Relaxed structures: Ni3In with Zn on 7 of 18 Ni sites and Sb on 3 of 6 In sites

The cell and atoms relaxed within their starting symmetry. The learned potential PET-MAD chose the sites of any additives.

The crystal (In3Ni11Sb3Zn7), relaxed in r2SCAN:
24
Lattice="6.8149 0.2093 -0.2192 0.7453 6.8414 -0.1665 0.3266 0.3628 7.1671" pbc="T T T"
In 5.393 3.065 0.242
Ni 7.031 5.185 0.323
Ni 3.068 1.794 0.541
Zn 2.225 6.578 0.462
In 4.86 6.407 1.473
Ni 6.348 0.94 1.603
Zn 3.32 4.134 1.629
Zn 1.068 2.667 1.652
Ni 5.809 4.215 2.723
Zn 4.207 2.072 2.783
Sb 1.129 5.456 2.932
Ni 1.966 0.694 2.962
Ni 2.297 3.268 3.713
Ni 6.045 7.002 3.77
Sb 6.858 2.161 4.019
Zn 3.933 5.353 3.974
Ni 4.663 3.217 4.978
Zn 6.32 5.089 5.203
In 3.145 1.026 5.316
Ni 1.636 6.374 5.318
Sb 2.359 4.04 6.179
Zn 5.71 0.717 6.447
Ni 4.307 5.541 6.528
Ni 0.946 1.966 6.606
